Relaxed surfaces of Sc3BO6 (Pnma)

Miller indices refer to the conventional cell with roughly a = 10.5 Å, b = 8.9 Å, c = 4.7 Å. A slab's termination, or an adsorbate's site, needn't be the most stable one. Unless it was free, the lattice is the bulk crystal's, which may come from another functional.

A (031) slab (20 B, 120 O and 60 Sc atoms), relaxed in r2SCAN:
200
Lattice="10.6101 0 0 0 16.3657 0 0 0 27.3039" pbc="T T F"
O 4.966 7.155 7.247
O 0.339 15.337 7.247
O 6.087 4.524 7.539
O 9.828 12.706 7.539
O 5.252 1.093 7.863
O 0.053 9.276 7.863
Sc 6.395 7.994 8.006
Sc 9.52 16.177 8.006
B 7.234 4.993 8.129
B 8.681 13.176 8.129
Sc 6.558 2.536 8.212
Sc 4.293 5.559 8.224
Sc 9.357 10.719 8.212
Sc 1.012 13.742 8.224
O 3.091 3.854 8.434
O 2.214 12.036 8.434
O 8.134 4.007 8.484
O 7.452 6.322 8.497
O 7.781 12.19 8.484
O 8.463 14.504 8.497
O 7.781 0.965 8.786
O 8.134 9.148 8.786
O 2.177 0.72 9.015
O 2.554 6.496 9.028
O 3.128 8.903 9.015
O 2.751 14.679 9.028
Sc 3.778 2.007 9.057
Sc 1.527 10.19 9.057
Sc 9.933 7.713 9.202
Sc 5.982 15.896 9.202
Sc 1.558 4.729 9.437
Sc 3.747 12.912 9.437
O 10.311 5.74 9.452
O 5.604 13.923 9.452
B 2.501 7.767 9.677
B 2.804 15.95 9.677
O 5.566 2.796 9.845
O 0.368 3.096 9.802
O 10.35 10.979 9.845
O 4.937 11.279 9.802
O 4.231 0.046 10.014
O 9.728 0.33 9.983
O 5.072 5.765 10.032
O 1.074 8.229 10.014
O 6.187 8.513 9.983
O 0.233 13.948 10.032
B 8.321 0.889 10.189
Sc 9.301 4.081 10.174
B 7.594 9.071 10.189
Sc 6.614 12.264 10.174
Sc 0.965 1.349 10.596
Sc 4.34 9.532 10.596
Sc 6.745 6.537 10.741
Sc 9.17 14.72 10.741
O 8.406 7.926 10.813
O 7.509 16.109 10.813
O 8.296 2.093 10.966
O 7.619 10.275 10.966
O 3.127 7.731 11.071
O 2.178 15.914 11.071
O 2.933 2.266 11.235
O 2.372 10.449 11.235
O 2.285 4.649 11.385
O 7.656 4.829 11.376
O 3.02 12.832 11.385
O 8.259 13.012 11.376
Sc 6.213 3.068 11.681
Sc 3.963 5.999 11.726
Sc 9.702 11.251 11.681
Sc 1.342 14.182 11.726
B 2.982 3.462 12.033
B 2.323 11.645 12.033
Sc 3.867 0.417 12.052
Sc 1.438 8.6 12.052
O 5.66 1.305 12.366
O 4.369 3.955 12.351
O 9.718 4.219 12.373
O 5.704 6.752 12.391
O 10.255 9.488 12.366
O 0.936 12.138 12.351
O 6.198 12.402 12.373
O 10.211 14.935 12.391
O 0.388 1.438 12.497
O 0.372 6.912 12.452
O 4.917 9.62 12.497
O 4.933 15.095 12.452
B 8.335 4.705 12.718
B 7.581 12.888 12.718
Sc 9.244 7.823 12.81
Sc 6.671 16.006 12.81
Sc 0.928 5.113 13.029
Sc 4.377 13.296 13.029
Sc 9.252 2.167 13.052
Sc 6.663 10.35 13.052
O 2.304 3.339 13.389
O 7.626 3.537 13.359
O 3.001 11.522 13.389
O 8.289 11.72 13.359
O 8.311 5.921 13.514
O 7.605 14.104 13.514
O 3.006 6.088 13.79
O 2.3 14.271 13.79
O 2.984 0.289 13.945
O 8.306 0.488 13.915
O 2.321 8.472 13.945
O 7.609 8.671 13.915
Sc 1.358 1.659 14.252
Sc 6.233 6.896 14.275
Sc 3.947 9.842 14.252
Sc 9.682 15.079 14.275
Sc 3.939 4.186 14.494
Sc 1.366 12.369 14.494
B 3.03 7.305 14.586
B 2.275 15.487 14.586
O 10.222 2.389 14.807
O 5.693 10.572 14.807
O 4.95 2.521 14.938
O 5.677 5.097 14.852
O 0.399 5.257 14.913
O 4.412 7.791 14.931
O 0.355 10.704 14.938
O 10.238 13.28 14.852
O 4.906 13.44 14.913
O 0.893 15.973 14.931
O 9.674 8.054 14.953
O 6.241 16.237 14.953
B 7.628 0.364 15.271
Sc 6.743 3.409 15.251
B 8.287 8.547 15.271
Sc 9.172 11.592 15.251
Sc 4.397 0.759 15.623
Sc 9.268 6.01 15.578
Sc 0.908 8.941 15.623
Sc 6.647 14.193 15.578
O 2.351 7.18 15.928
O 7.59 7.36 15.919
O 2.954 15.363 15.928
O 8.325 15.543 15.919
O 7.677 1.56 16.069
O 8.238 9.743 16.069
O 8.432 4.278 16.233
O 7.483 12.461 16.233
O 2.314 1.734 16.338
O 2.991 9.917 16.338
O 3.101 4.083 16.491
O 2.204 12.266 16.491
Sc 1.44 5.473 16.563
Sc 3.865 13.655 16.563
Sc 9.645 2.478 16.708
Sc 6.27 10.66 16.708
B 2.289 2.938 17.115
Sc 3.996 7.929 17.13
B 3.016 11.121 17.115
Sc 1.309 16.111 17.13
O 0.882 3.497 17.321
O 6.379 3.781 17.29
O 10.377 6.244 17.272
O 4.423 11.68 17.321
O 9.536 11.964 17.29
O 5.538 14.427 17.272
O 10.242 0.731 17.502
O 5.044 1.03 17.458
O 5.673 8.913 17.502
O 0.261 9.213 17.458
B 7.806 4.242 17.627
B 8.109 12.425 17.627
O 5.006 6.269 17.852
Sc 6.863 7.28 17.867
O 0.299 14.452 17.852
Sc 9.052 15.463 17.867
Sc 4.628 4.296 18.102
Sc 0.677 12.479 18.102
Sc 6.832 1.819 18.247
Sc 9.083 10.002 18.247
O 8.433 3.106 18.289
O 7.859 5.514 18.275
O 7.482 11.289 18.289
O 8.056 13.696 18.275
O 2.829 2.861 18.518
O 2.476 11.044 18.518
O 2.147 5.688 18.807
O 2.829 8.002 18.82
O 3.158 13.87 18.807
O 2.476 16.185 18.82
O 8.396 8.156 18.87
O 7.519 16.339 18.87
Sc 4.052 1.291 19.092
Sc 9.598 6.45 19.08
Sc 1.253 9.473 19.092
Sc 6.317 14.633 19.08
B 1.929 7.016 19.175
B 3.376 15.199 19.175
Sc 1.09 4.016 19.298
Sc 4.215 12.198 19.298
O 5.358 2.733 19.441
O 10.557 10.916 19.441
O 0.782 7.486 19.765
O 4.523 15.669 19.765
O 10.272 4.855 20.057
O 5.644 13.038 20.057

A (101) slab (12 B, 72 O and 36 Sc atoms), relaxed in r2SCAN:
120
Lattice="8.9426 0 0 0 11.552 0 0 0 28.5619" pbc="T T F"
O 5.463 4.343 7.699
O 7.804 4.464 7.675
B 6.592 5.102 7.691
O 6.948 10.343 8.14
O 6.52 6.378 8.28
Sc 6.717 2.8 8.574
O 8.918 7.397 8.733
Sc 7.143 8.391 8.666
O 5.244 1.542 9.025
O 3.602 6.902 9.002
O 8.225 1.614 9.084
O 2.216 2.429 9.291
Sc 5.259 11.116 9.343
Sc 4.826 5.554 9.413
Sc 8.394 5.577 9.405
Sc 8.314 11.21 9.424
B 2.25 3.731 9.647
O 1.086 4.387 10.016
O 5.629 9.136 10.066
O 2.234 9.309 10.076
O 6.77 4.026 10.217
O 3.441 4.205 10.163
O 8.018 9.282 10.318
Sc 3.929 2.023 10.54
Sc 3.846 8.046 10.524
Sc 0.733 8.05 10.527
Sc 0.577 2.105 10.611
O 3.809 0.057 10.653
O 0.791 0.176 10.741
O 6.696 11.149 10.836
B 6.732 9.614 10.984
O 5.238 6.584 11.101
O 8.228 6.562 11.124
B 6.725 3.469 11.558
Sc 2.278 10.657 11.601
O 2.244 7.041 11.683
O 5.518 2.576 11.806
O 7.916 2.576 11.854
Sc 2.249 4.989 11.946
O 2.235 2.566 12.067
O 6.66 9.049 12.282
Sc 6.704 6.609 12.387
O 1.046 8.944 12.49
O 3.439 8.947 12.508
Sc 6.694 0.819 12.632
O 6.71 4.482 12.651
B 2.241 8.096 12.774
O 0.74 4.992 13.182
O 3.754 4.999 13.17
O 8.222 11.364 13.346
O 2.247 0.475 13.38
B 2.239 1.973 13.404
O 5.167 11.381 13.373
Sc 5.038 3.557 13.716
Sc 8.386 3.559 13.729
Sc 5.058 9.395 13.716
Sc 8.347 9.383 13.674
O 2.234 7.515 14.117
O 7.897 7.358 14.249
O 1.05 2.365 14.256
O 3.426 2.37 14.259
O 5.521 7.363 14.252
O 6.705 2.213 14.391
Sc 0.586 0.333 14.793
Sc 3.876 0.345 14.835
Sc 0.566 6.171 14.793
Sc 3.915 6.169 14.779
B 6.71 7.755 15.104
O 6.718 9.253 15.128
O 0.696 9.899 15.135
O 3.751 9.916 15.163
O 5.212 4.736 15.327
O 8.226 4.729 15.339
B 6.713 1.632 15.734
O 2.238 5.246 15.857
Sc 2.223 8.909 15.876
O 5.517 0.784 16.019
O 7.91 0.781 16.001
Sc 2.233 3.12 16.121
O 2.188 0.679 16.226
O 6.706 7.162 16.441
Sc 6.72 4.739 16.562
O 1.046 7.152 16.703
O 3.444 7.152 16.654
O 6.716 2.687 16.825
Sc 6.749 10.623 16.908
B 2.254 6.26 16.95
O 0.766 3.144 17.408
O 3.756 3.166 17.384
B 2.261 0.114 17.524
O 2.225 10.131 17.673
O 5.262 9.552 17.768
Sc 5.048 7.623 17.898
O 8.28 9.671 17.856
Sc 5.204 1.678 17.981
Sc 8.317 1.682 17.985
Sc 8.4 7.705 17.969
O 3.547 0.446 18.191
O 7.912 5.523 18.345
O 2.299 5.702 18.291
O 6.706 0.419 18.432
O 1.158 0.592 18.443
O 5.557 5.341 18.492
B 6.721 5.997 18.861
Sc 0.354 4.174 19.095
Sc 3.923 4.151 19.104
Sc 3.843 10.07 19.085
O 6.688 7.299 19.217
Sc 0.788 10.164 19.166
O 3.754 8.114 19.424
O 8.073 2.826 19.506
O 0.772 8.186 19.484
Sc 2.672 1.337 19.842
O 4.447 2.331 19.776
Sc 2.245 6.928 19.934
O 2.049 3.35 20.229
O 2.477 10.937 20.369
B 2.12 4.626 20.817
O 3.333 5.264 20.834
O 0.992 5.385 20.809
